Relaxed structures: amorphous SiO2/HfO2 with an oxide layer of 50% Ba and 50% U

Each slab has the added oxide between SiO2 below and HfO2 above. Learned potentials melted, quenched and relaxed it. DFT then relaxed only its middle, for up to 12 steps.

A slab (Ba4Hf24O112Si24U4), relaxed in r2SCAN:
168
Lattice="10.5 0 0 0 10.5 0 0 0 30" pbc="T T F"
O 2.17 0.05 5.222
O 4.675 0.869 5.247
O 9.89 1.242 5.181
O 7.197 1.579 5.424
O 4.207 8.718 5.584
O 5.341 3.475 5.702
Si 0.76 0.581 5.875
Si 3.661 10.243 5.852
Si 5.706 1.906 5.967
O 4.379 6.017 5.961
O 2.787 3.875 6.064
Si 8.631 1.666 6.175
Si 4.265 4.461 6.416
Si 4.683 7.5 6.574
O 0.191 9.733 6.581
O 0.354 4.46 6.732
O 1.183 1.843 6.8
O 8.65 3.185 6.764
O 6.298 7.531 6.836
Si 1.56 3.396 7.011
O 8.454 5.859 7.138
O 8.646 0.603 7.417
Si 9.352 4.511 7.367
O 3.704 10.429 7.477
O 5.608 1.663 7.584
Si 7.62 7.162 7.723
O 8.622 8.437 7.72
Si 9.533 9.768 7.724
O 3.813 7.754 7.93
O 4.452 4.374 8.041
Si 4.726 0.668 8.507
O 2.054 3.38 8.556
O 2.276 5.812 8.669
O 9.582 4.357 8.964
Si 3.143 4.474 9.012
Si 2.977 7.179 9.126
O 7.081 6.747 9.181
O 10.226 9.654 9.186
O 5.69 10.293 9.478
O 3.891 1.626 9.569
O 1.868 8.125 9.755
O 1.826 0.214 9.95
O 4.197 6.642 10.053
Si 0.943 9.396 10.212
O 6.731 4.387 10.458
O 6.983 1.739 10.623
O 3.305 4.317 10.616
Si 9.646 4.579 10.555
Si 7.168 5.946 10.557
Si 2.757 1.273 10.662
Si 6.7 0.127 10.768
O 7.937 9.682 10.888
O 8.761 5.911 11.022
O 0.652 4.729 11.12
O 1.817 2.405 11.372
Si 7.269 3.121 11.372
O 8.931 3.373 11.404
O 4.407 8.754 11.378
Si 4.67 7.163 11.483
Si 2.038 4.002 11.571
O 6.236 6.719 11.656
O 0.694 9.16 11.794
O 3.425 0.667 12.011
O 5.937 0.019 12.29
O 3.566 6.662 12.546
Si 4.432 9.973 12.451
O 6.725 3.231 12.868
Ba 8.71 8.745 13.048
O 2.335 4.306 13.112
O 0.606 6.699 13.188
U 2.028 7.901 13.364
O 3.63 9.356 13.732
Ba 9.397 4.547 14.203
O 5.797 7.379 14.31
Ba 2.167 1.454 14.528
O 4.782 1.603 14.451
Si 2.691 4.839 14.665
O 1.154 8.921 14.74
O 4.267 4.43 14.892
O 7.975 1.981 15.042
U 6.064 2.853 14.969
O 2.716 6.466 15.05
O 8.804 6.844 14.991
O 6.949 4.596 15.254
O 1.538 4.05 15.456
U 5.505 6.409 15.786
O 8.526 9.663 15.781
O 2.761 10.347 16.324
Hf 8.764 7.816 16.603
Hf 8.151 0.826 16.749
O 6.213 1.744 16.883
O 6.698 7.804 16.966
O 4.299 8.105 16.954
U 2.335 8.686 17.008
O 5.338 5.226 17.198
O 9.828 1.649 17.295
O 0.207 8.062 17.325
O 8.465 6.194 17.895
Ba 0.75 4.934 17.965
O 2.313 7.277 18.481
O 7.11 10.315 18.487
O 1.889 2.727 18.584
Hf 5.712 8.559 18.69
O 1.799 9.922 18.722
O 4.509 10.24 18.781
O 4.515 3.197 18.913
O 7.016 3.169 18.927
O 9.758 10.053 18.914
Hf 5.74 1.461 19.042
Hf 0.384 1.506 19.087
Hf 5.763 4.784 19.246
O 4.993 6.705 19.155
O 9.926 3.339 19.462
Si 8.423 6.507 19.507
Hf 0.45 8.388 19.508
O 7.586 7.968 19.672
O 10.019 6.566 19.809
O 2.254 5.024 20.179
O 7.631 5.242 20.223
Hf 2.993 3.088 20.271
Hf 8.312 3.012 20.449
Hf 3.332 6.707 20.415
Hf 8.387 10.097 20.361
Hf 3.165 10.187 20.419
O 1.885 1.311 20.631
O 7.131 1.287 20.559
O 9.624 1.312 20.82
O 4.459 1.431 20.779
O 2.059 8.369 20.76
O 4.65 8.597 20.764
O 4.686 4.917 20.916
O 9.783 8.771 21.021
O 3.37 3.219 22.531
O 8.621 3.212 22.527
O 3.363 6.728 22.535
O 8.615 6.722 22.527
O 3.361 10.225 22.532
O 8.611 10.223 22.525
O 0.648 3.22 22.719
O 5.898 3.22 22.719
O 0.641 6.722 22.726
O 5.89 6.723 22.728
O 0.639 10.223 22.726
O 5.889 10.221 22.727
Hf 4.777 1.472 23.014
Hf 10.027 1.472 23.011
Hf 4.781 4.969 23.015
Hf 10.032 4.968 23.01
Hf 4.774 8.473 23.02
Hf 10.026 8.473 23.012
Hf 2.114 3.22 24.113
Hf 7.365 3.217 24.11
Hf 2.112 6.722 24.116
Hf 7.365 6.72 24.112
Hf 2.11 10.223 24.116
Hf 7.362 10.221 24.112
O 0.963 1.475 24.541
O 3.405 1.472 24.488
O 6.215 1.473 24.54
O 8.655 1.467 24.485
O 0.968 4.969 24.539
O 3.409 4.971 24.484
O 6.221 4.968 24.54
O 8.66 4.966 24.478
O 0.963 8.473 24.539
O 3.404 8.477 24.492
O 6.216 8.471 24.542
O 8.656 8.472 24.482

A slab (Ba4Hf24O112Si24U4), relaxed in r2SCAN:
168
Lattice="10.5 0 0 0 10.5 0 0 0 30" pbc="T T F"
O 2.688 8.373 5.1
O 5.634 8.903 5.139
O 8.114 7.74 5.197
O 8.917 5.226 5.432
O 0.233 7.231 5.421
O 9.83 2.774 5.644
O 7.098 3.295 5.848
O 2.514 5.866 5.769
Si 4.132 8.754 5.801
O 1.936 1.716 5.92
Si 9.237 6.753 5.86
Si 1.753 7.309 5.947
Si 7.04 8.724 5.943
O 4.581 2.198 6.109
Si 8.638 3.799 6.145
O 4.945 4.82 6.09
O 7.721 10.191 6.163
O 3.812 10.216 6.409
O 10.269 0.332 6.516
Si 0.407 1.832 6.471
Si 5.612 3.394 6.513
Si 3.354 1.25 6.621
Si 3.883 5.871 6.665
O 4.424 7.41 6.689
Si 8.854 0.055 7.275
O 9.16 6.843 7.482
O 6.888 8.104 7.465
O 1.863 7.658 7.566
O 8.757 3.938 7.772
O 0.353 2.418 8.01
O 8.46 1.379 8.125
O 5.71 3.415 8.118
O 3.043 1.366 8.189
O 3.432 5.638 8.22
Si 8.254 7.881 8.337
O 9.001 9.326 8.32
Si 9.342 2.672 8.603
Si 2.546 6.866 8.845
O 3.656 8.002 9.174
Si 3.519 1.242 9.742
Si 5.602 3.575 9.731
O 7.802 7.232 9.752
O 4.266 2.659 10.118
O 9.545 3.027 10.146
O 5.764 5.218 10.094
O 1.525 6.834 10.087
O 4.357 10.358 10.153
O 2.115 1.056 10.513
O 6.769 2.825 10.547
Si 4.203 8.746 10.467
Si 6.512 6.593 10.678
O 5.593 7.976 10.808
O 0.692 9.304 11.267
Si 1.533 7.846 11.402
O 7.627 0.477 11.613
O 3.062 8.372 11.599
Si 1.249 0.356 11.664
Si 9.919 2.9 11.726
O 0.032 1.387 11.934
Si 7.214 1.969 11.881
O 7.168 6.425 12.109
Ba 8.509 8.824 12.091
O 0.362 4.134 12.214
O 0.696 6.934 12.449
O 8.475 2.889 12.503
O 2.12 0.122 12.98
O 6.043 2.117 12.999
Si 0.484 5.456 13.261
O 3.67 1.909 14.091
O 9.64 5.439 14.113
Ba 7.236 5.154 14.247
O 1.767 5.334 14.245
O 3.518 7.594 14.22
Si 2.404 0.918 14.371
Si 5.271 1.898 14.407
O 1.009 1.484 14.921
O 5.635 0.571 15.277
O 5.69 3.223 15.275
O 0.757 7.607 15.493
O 2.854 10.35 15.515
U 2.625 6.925 15.629
O 4.488 5.918 16.128
O 2.992 3.721 16.232
Ba 0.346 3.767 16.187
O 4.513 8.652 16.817
U 0.636 0.136 16.937
O 9.73 9.167 16.925
O 9.768 1.479 16.962
U 4.59 4.06 16.999
U 4.446 10.446 17.06
O 8.962 5.862 17.21
O 1.688 5.987 17.265
O 4.747 1.834 17.437
Hf 10.318 7.262 17.358
O 1.981 1.565 17.465
O 1.869 9.049 17.53
O 6.312 4.473 17.808
Ba 7.472 1.91 18.211
O 5.961 10.214 18.662
O 1.012 3.752 19.135
O 3.584 3.843 19.112
Hf 7.699 5.647 19.086
O 6.306 7.258 19.135
O 8.854 7.478 19.106
O 3.432 0.14 19.232
O 0.866 0.213 19.237
O 8.714 3.902 19.165
O 0.851 7.241 19.211
O 8.661 10.487 19.247
O 3.4 7.207 19.322
Hf 2.078 1.994 19.494
Hf 2.089 5.501 19.553
Hf 2.115 8.951 19.643
Hf 7.388 8.961 19.569
O 5.819 1.99 20.425
O 5.965 5.24 20.491
Hf 4.83 0.233 20.707
Hf 9.95 3.694 20.709
Hf 4.883 7.133 20.659
Hf 9.9 0.297 20.767
Hf 4.8 3.665 20.796
Hf 10.016 7.263 20.826
O 0.661 2.001 20.909
O 0.67 5.482 20.98
O 0.655 8.996 21.038
O 5.933 9.012 20.988
O 8.604 5.642 21.069
O 3.364 1.974 21.158
O 8.712 1.996 21.232
O 3.423 5.441 21.187
O 3.429 8.993 21.209
O 8.605 8.919 21.259
O 4.547 0.229 22.859
O 9.796 0.231 22.858
O 4.542 3.739 22.857
O 9.793 3.731 22.859
O 4.548 7.231 22.857
O 9.797 7.234 22.856
O 2.023 7.234 23.048
O 2.021 0.233 23.054
O 7.271 0.231 23.05
O 2.017 3.732 23.054
O 7.267 3.733 23.053
O 7.272 7.234 23.056
Hf 3.133 1.983 23.343
Hf 8.385 1.983 23.343
Hf 3.136 5.483 23.341
Hf 8.384 5.483 23.342
Hf 3.14 8.984 23.343
Hf 8.389 8.983 23.344
Hf 0.551 0.23 24.442
Hf 5.804 0.231 24.441
Hf 0.547 3.731 24.443
Hf 5.797 3.733 24.44
Hf 0.554 7.232 24.438
Hf 5.801 7.232 24.442
O 4.507 1.988 24.811
O 9.756 1.983 24.815
O 4.504 5.486 24.817
O 9.757 5.485 24.813
O 4.512 8.982 24.817
O 9.763 8.984 24.816
O 1.697 1.981 24.87
O 6.947 1.981 24.866
O 1.698 5.483 24.864
O 6.946 5.481 24.867
O 1.704 8.981 24.865
O 6.953 8.984 24.868

A slab (Ba4Hf24O112Si24U4), relaxed in r2SCAN:
168
Lattice="10.5 0 0 0 10.5 0 0 0 30" pbc="T T F"
O 8.064 9.692 5.083
O 6.904 7.275 5.324
O 8.141 2.042 5.524
O 1.685 6.778 5.594
O 9.667 7.594 5.599
O 1.143 9.414 5.588
O 4.306 6.373 5.721
Si 8.178 8.204 5.788
O 1.596 1.596 5.902
O 2.412 4.269 5.962
Si 8.206 0.493 6.078
Si 0.683 7.931 6.122
Si 2.838 5.842 6.248
O 10.346 3.455 6.277
Si 5.647 7.048 6.377
Si 0.858 0.258 6.47
Si 1.409 3.101 6.535
O 9.749 0.4 6.592
Si 8.802 3.103 6.601
O 8.108 4.556 6.776
O 5.395 8.51 7.106
O 6.993 0.261 7.173
O 7.948 8.412 7.409
O 6.148 6.028 7.525
O 2.857 6.079 7.842
O 0.767 7.976 7.752
Si 6.639 9.309 7.841
O 8.52 2.298 7.998
O 1.36 10.481 7.993
O 1.627 2.932 8.122
Si 7.375 5.182 8.093
Si 0.899 9.18 8.843
O 6.852 3.969 9.027
O 8.553 5.784 9.028
Si 7.536 2.527 9.291
O 6.555 9.16 9.426
O 6.327 1.491 9.539
Si 2.426 3.012 9.524
Si 2.856 6.058 9.485
O 3.793 2.177 9.574
O 9.971 9.421 9.555
O 2.149 9.1 9.827
O 2.817 4.516 9.913
O 1.555 6.755 10.165
O 4.142 6.755 10.237
O 4.445 10.319 10.275
Si 4.951 1.38 10.412
O 1.363 2.478 10.626
O 8.429 2.55 10.647
Si 8.579 5.936 10.64
O 7.945 7.36 10.845
Si 7.025 8.654 10.876
Si 3.124 9.713 10.917
Si 9.674 9.655 11.138
O 10.033 5.917 11.279
Si 0.703 6.978 11.534
O 8.09 9.737 11.466
O 10.268 0.577 11.588
O 7.779 4.864 11.572
O 2.361 0.323 11.794
Si 1.145 1.379 11.75
Si 4.397 7.318 11.772
O 5.815 8.143 11.806
O 0.051 8.461 11.818
O 5.113 1.728 11.952
Si 8.36 3.375 12.041
O 3.358 8.563 12.028
O 9.875 3.585 12.603
O 4.285 6.254 12.948
O 1.517 6.717 12.877
O 7.41 2.912 13.225
O 1.219 1.893 13.274
Si 0.352 3.172 13.822
O 6.778 10.453 14.028
U 5.78 1.591 14.133
Ba 6.495 5.507 14.069
O 1.526 4.179 14.267
Ba 2.024 9.809 14.359
O 5.054 3.255 14.587
U 2.462 6.077 14.644
O 9.799 9.911 14.597
O 4.081 0.816 14.968
O 10.042 2.653 15.08
O 8.243 7.422 15.154
O 3.174 7.785 15.273
O 0.634 6.513 15.585
U 8.361 9.567 15.657
O 3.53 5.157 15.918
O 7.275 1.79 15.952
O 7.955 4.756 16.063
Ba 2.694 2.749 16.485
Hf 9.376 6.409 16.496
O 6.873 9.261 16.598
U 8.692 2.97 16.705
O 10.17 4.425 17.13
O 9.655 8.422 17.116
O 9.545 1.158 17.243
Ba 4.698 8.266 17.937
O 3.437 0.081 18.622
O 9.057 6.362 18.599
O 3.792 3.022 18.817
O 3.637 6.085 18.776
O 6.332 6.191 18.825
O 1.082 2.943 18.913
O 6.322 2.979 18.909
O 9.026 3.042 18.928
O 0.73 9.998 18.944
O 6.193 10.268 18.936
O 1.014 6.472 18.959
Hf 10.352 8.14 19.1
Hf 10.318 1.307 19.225
Hf 4.927 1.292 19.339
Hf 4.975 4.724 19.334
Hf 10.298 4.744 19.27
O 8.671 8.424 20.089
O 8.707 1.005 20.335
Hf 7.54 6.528 20.323
O 3.418 8.324 20.29
Hf 2.503 6.519 20.404
Hf 2.387 10.021 20.356
Hf 2.438 3.01 20.506
Hf 7.607 2.998 20.468
Hf 7.322 9.921 20.5
O 8.778 4.811 20.624
O 3.57 1.265 20.836
O 3.605 4.694 20.848
O 1.012 1.283 20.901
O 1.052 4.687 20.886
O 6.29 4.701 20.935
O 0.954 8.238 20.879
O 6.251 1.318 20.976
O 6.33 8.168 20.955
O 2.181 2.99 22.579
O 7.436 2.987 22.587
O 2.185 6.486 22.579
O 7.436 6.48 22.584
O 2.181 9.983 22.578
O 7.43 9.989 22.586
O 4.906 2.986 22.772
O 10.157 2.99 22.783
O 4.909 6.486 22.78
O 10.157 6.49 22.776
O 4.904 9.989 22.781
O 10.15 9.986 22.77
Hf 0.766 1.236 23.059
Hf 6.021 1.238 23.07
Hf 0.771 4.74 23.064
Hf 6.023 4.735 23.067
Hf 0.77 8.24 23.06
Hf 6.019 8.238 23.067
Hf 3.433 2.986 24.163
Hf 8.684 2.987 24.173
Hf 3.433 6.485 24.166
Hf 8.686 6.486 24.168
Hf 3.43 9.986 24.165
Hf 8.684 9.986 24.167
O 2.134 1.236 24.531
O 7.387 1.24 24.546
O 2.135 4.742 24.541
O 7.387 4.736 24.545
O 2.137 8.238 24.535
O 7.39 8.236 24.537
O 4.575 1.241 24.591
O 9.829 1.232 24.587
O 4.577 4.732 24.586
O 9.831 4.742 24.592
O 4.579 8.236 24.591
O 9.832 8.239 24.588

A slab (Ba4Hf24O112Si24U4), relaxed in r2SCAN:
168
Lattice="10.5 0 0 0 10.5 0 0 0 30" pbc="T T F"
O 3.106 8.949 5.115
O 0.48 10.253 5.145
O 5.95 8.423 5.267
O 4.925 0.256 5.596
O 8.492 9.428 5.703
O 8.967 1.576 5.845
Si 4.584 9.181 5.793
Si 1.683 9.349 5.839
O 7.892 6.78 5.942
Si 9.61 0.079 6.023
Si 7.364 8.308 6.111
O 0.907 7.991 6.232
O 6.48 2.259 6.359
O 8.209 4.13 6.535
O 10.202 5.732 6.654
Si 5.309 1.259 6.8
Si 8.014 2.541 6.767
Si 8.597 5.654 6.886
O 3.987 2.076 7.169
O 2.145 10.183 7.151
Si 0.682 6.831 7.31
O 4.511 8.769 7.388
O 10.131 0.107 7.58
O 2.105 6.207 7.682
O 7.072 8.589 7.694
Si 1.116 0.447 8.144
O 5.833 0.377 8.063
O 1.533 2.036 8.129
O 8.243 2.182 8.339
Si 5.747 9.278 8.333
Si 3.064 2.583 8.367
O 3.358 4.165 8.434
O 8.265 6.064 8.435
O 0.012 7.313 8.715
Si 2.675 5.5 9.002
Si 9.207 6.79 9.526
O 1.192 10.364 9.626
O 3.528 2.007 9.838
O 5.608 8.801 9.854
Si 8.167 2.209 9.953
O 1.464 5.332 10.035
O 3.815 6.106 10.067
O 6.623 1.709 10.286
O 8.585 8.015 10.414
O 1.575 7.874 10.523
O 9.07 0.962 10.626
O 9.831 5.881 10.729
Si 1.837 9.424 10.743
O 8.466 3.518 10.768
O 3.412 9.806 10.781
Si 0.879 6.51 11.165
Si 4.834 9.196 11.21
Si 3.468 2.398 11.403
O 3.187 3.947 11.61
Si 3.469 5.541 11.57
Si 6.234 1.312 11.772
Si 8.892 8.026 12.029
O 5.792 10.271 11.979
Si 8.985 0.652 12.208
O 2.251 1.693 12.178
O 4.885 2.106 12.193
O 1.186 9.805 12.174
O 2.081 6.125 12.287
O 10.366 7.395 12.427
O 4.613 8.138 12.379
O 8.822 9.573 12.549
O 4.73 5.584 12.599
O 7.579 1.419 12.755
O 7.712 7.183 12.78
Si 1.336 0.689 13.05
Ba 8.806 4.455 12.977
O 10.259 1.241 13.053
Hf 5.871 7.069 13.539
O 2.013 0.232 14.404
Ba 1.181 8.188 14.635
U 3.86 4.683 14.7
O 3.235 6.416 14.712
O 6.044 5.504 14.822
O 4.466 2.942 14.864
Ba 4.655 10.47 14.862
O 1.877 3.838 15.214
O 5.581 7.995 15.232
O 9.748 3.114 15.345
O 9.515 6.646 15.26
Si 0.574 3.614 16.113
O 7.178 2.388 16.322
O 10.05 0.352 16.419
U 8.73 1.547 16.68
O 4.349 5.112 16.7
Hf 5.888 6.443 16.731
O 0.249 4.979 16.994
O 7.588 7.746 17.022
O 7.25 10.302 16.977
O 7.626 5.213 17.107
U 9.27 6.517 17.139
O 3.633 10.394 17.114
O 0.83 2.676 17.437
O 0.258 8.097 17.394
Ba 3.743 2.589 17.496
O 5.277 8.29 18.037
O 8.609 2.657 18.633
U 7.106 9.246 18.595
O 5.893 5.784 18.843
Hf 3.857 9.669 18.848
O 9.006 0.054 18.919
O 1.904 5.509 18.969
O 5.556 0.257 19.05
Hf 0.672 3.986 19.068
O 9.275 5.237 19.139
Hf 0.109 9.255 19.056
O 5.587 3.026 19.229
O 8.883 7.906 19.157
O 1.864 10.276 19.16
Hf 7.24 4.181 19.262
O 2.391 2.871 19.601
O 3.632 7.896 20.06
O 6.633 8.335 20.305
O 0.518 7.867 20.442
Hf 8.959 1.52 20.494
O 0.122 2.64 20.536
Hf 5.37 6.723 20.482
Hf 1.829 1.306 20.594
Hf 5.738 1.575 20.609
Hf 2.15 6.563 20.557
Hf 9.265 6.576 20.64
O 3.798 0.539 20.897
O 7.438 2.868 20.885
O 0.11 0.133 21.027
O 7.291 0.306 21.023
O 7.329 5.61 20.964
O 0.36 5.384 21.105
O 3.843 5.505 21.112
O 2.036 1.407 22.695
O 5.537 1.406 22.699
O 9.037 1.407 22.698
O 2.038 6.659 22.704
O 5.537 6.654 22.701
O 9.04 6.659 22.701
O 2.04 4.131 22.893
O 5.539 4.128 22.895
O 9.04 4.131 22.898
O 2.04 9.379 22.896
O 5.54 9.378 22.893
O 9.038 9.379 22.895
Hf 0.289 5.246 23.186
Hf 3.79 5.245 23.184
Hf 7.29 5.243 23.183
Hf 0.288 10.494 23.18
Hf 3.791 10.492 23.178
Hf 7.29 10.494 23.182
Hf 2.039 2.656 24.281
Hf 5.538 2.656 24.285
Hf 9.039 2.656 24.284
Hf 2.038 7.908 24.289
Hf 5.539 7.907 24.285
Hf 9.038 7.907 24.286
O 3.789 1.36 24.649
O 0.289 1.361 24.651
O 7.29 1.36 24.656
O 0.292 3.801 24.708
O 3.789 3.802 24.709
O 7.288 3.801 24.71
O 0.288 6.612 24.66
O 3.79 6.611 24.657
O 7.289 6.611 24.654
O 0.288 9.055 24.708
O 3.79 9.053 24.709
O 7.287 9.053 24.709

A slab (Ba4Hf24O112Si24U4), relaxed in r2SCAN:
168
Lattice="10.5 0 0 0 10.5 0 0 0 30" pbc="T T F"
O 5.563 3.87 5.239
O 8.309 4.967 5.253
O 2.836 3.386 5.473
O 0.028 6.51 5.513
O 0.514 9.245 5.629
O 0.252 3.848 5.737
O 1.137 1.319 5.931
Si 7.028 4.199 5.941
Si 9.777 5.136 5.975
O 6.629 0.207 6.133
O 7.637 2.713 6.149
Si 4.324 3.213 6.115
O 9.182 0.542 6.152
O 4.456 1.588 6.244
Si 1.472 2.885 6.21
Si 0.607 7.782 6.343
O 4.326 9.26 6.293
Si 0.201 0.11 6.464
Si 7.81 1.194 6.649
Si 5.103 0.162 6.685
O 2.194 7.564 6.661
O 6.644 5.121 7.236
Si 3.623 8.075 7.232
O 4.559 6.758 7.445
O 4.365 4.037 7.538
O 9.522 5.233 7.562
O 10.154 7.907 7.666
O 1.792 2.909 7.801
Si 5.218 5.362 8.004
O 0.399 10.289 8.085
O 5.194 0.178 8.293
O 7.838 1.337 8.251
O 3.38 8.829 8.657
Si 10.381 8.952 8.898
Si 9.791 4.743 9.127
Si 1.939 3.203 9.38
O 8.836 9.331 9.406
Si 4.647 9.662 9.447
O 8.692 3.55 9.536
O 0.824 4.387 9.458
Si 7.646 2.231 9.582
O 5.374 5.258 9.573
O 6.134 2.808 9.785
O 3.457 3.538 9.869
O 6.194 9.215 9.894
O 9.695 6.048 10.156
O 0.55 8.327 10.217
Si 4.977 3.831 10.339
O 1.466 2.05 10.384
Si 7.665 9.843 10.451
O 7.817 1.005 10.67
O 3.864 10.33 10.675
Ba 7.047 6.72 10.951
Si 0.328 6.919 11.064
O 1.851 6.4 11.195
O 4.548 7.346 11.237
O 5.196 4.182 11.875
O 7.819 9.127 11.86
Si 1.464 2.085 12.042
Si 3.16 7.083 11.964
Si 3.253 10.072 12.163
O 2.018 0.575 12.412
O 2.686 3.114 12.529
O 10.148 7.059 12.533
O 2.666 8.59 12.461
O 0.053 2.371 12.641
O 4.542 10.331 13.15
Ba 9.531 0.137 13.326
O 3.427 6.122 13.256
O 7.743 6.213 13.333
U 3.978 4.087 13.734
Si 9.112 6.883 13.837
O 5.328 2.312 14.041
Ba 5.724 7.931 14.08
Si 4.801 0.841 14.447
O 8.9 8.343 14.545
O 5.313 4.92 14.726
Ba 7.842 3.72 15.048
O 3.366 0.968 15.131
O 2.378 3.979 15.147
O 0.891 10.252 15.149
O 9.598 6.101 15.22
O 8.43 1.236 15.343
O 5.858 0.028 15.374
O 3.022 8.139 16.189
O 5.51 7.347 16.52
Hf 9.449 7.765 16.501
U 2.142 10.334 16.482
Si 2.224 3.307 16.604
Hf 7.28 0.552 16.696
O 1.463 1.903 16.775
O 7.984 9.046 17.009
O 3.845 3.179 17.063
O 0.591 8.574 17.11
O 7.116 2.483 17.419
O 3.791 10.081 17.506
U 4.171 7.844 17.732
O 1.526 4.227 17.753
O 9.299 7.286 18.557
O 3.478 5.748 18.727
O 6.543 10.378 18.675
O 1.565 10.475 18.72
O 9.425 2.097 18.917
O 6.086 4.839 18.913
U 4.22 3.803 18.961
O 9.306 4.565 18.955
O 5.832 7.692 19.065
O 2.626 8.047 19.136
Hf 7.689 8.686 19.133
O 9.396 9.834 19.143
Hf 7.667 3.259 19.217
Hf 0.578 8.683 19.172
Hf 0.527 3.312 19.277
O 5.474 2.369 19.633
O 2.653 2.539 19.569
Hf 9.421 5.943 20.416
Hf 6 0.594 20.472
Hf 2.271 0.688 20.456
Hf 9.415 0.78 20.515
O 0.641 7.126 20.503
Hf 6.007 6.185 20.562
Hf 2.641 6.393 20.57
O 7.774 7.185 20.62
O 7.675 1.866 20.703
O 0.603 1.879 20.795
O 0.684 4.616 20.826
O 4.133 10.366 20.819
O 4.138 4.6 20.909
O 7.655 4.649 20.959
O 0.729 9.818 20.983
O 7.591 9.801 20.953
O 4.293 7.181 21.099
O 2.419 0.513 22.598
O 5.924 0.511 22.598
O 9.422 0.514 22.599
O 2.428 5.763 22.612
O 5.927 5.762 22.612
O 9.43 5.768 22.618
O 2.423 3.236 22.803
O 5.926 3.236 22.8
O 9.425 3.24 22.806
O 2.428 8.483 22.795
O 5.926 8.481 22.796
O 9.427 8.486 22.804
Hf 0.676 4.354 23.099
Hf 4.175 4.351 23.092
Hf 7.675 4.354 23.097
Hf 0.677 9.602 23.08
Hf 4.176 9.6 23.078
Hf 7.675 9.599 23.082
Hf 2.422 1.761 24.186
Hf 5.924 1.761 24.185
Hf 9.422 1.761 24.188
Hf 2.429 7.017 24.193
Hf 5.926 7.015 24.194
Hf 9.428 7.018 24.2
O 4.174 0.468 24.55
O 0.671 0.467 24.555
O 7.672 0.467 24.555
O 0.673 2.908 24.621
O 4.173 2.909 24.616
O 7.672 2.909 24.619
O 0.684 5.721 24.575
O 4.179 5.72 24.567
O 7.676 5.72 24.572
O 0.68 8.164 24.614
O 4.177 8.165 24.614
O 7.675 8.163 24.616
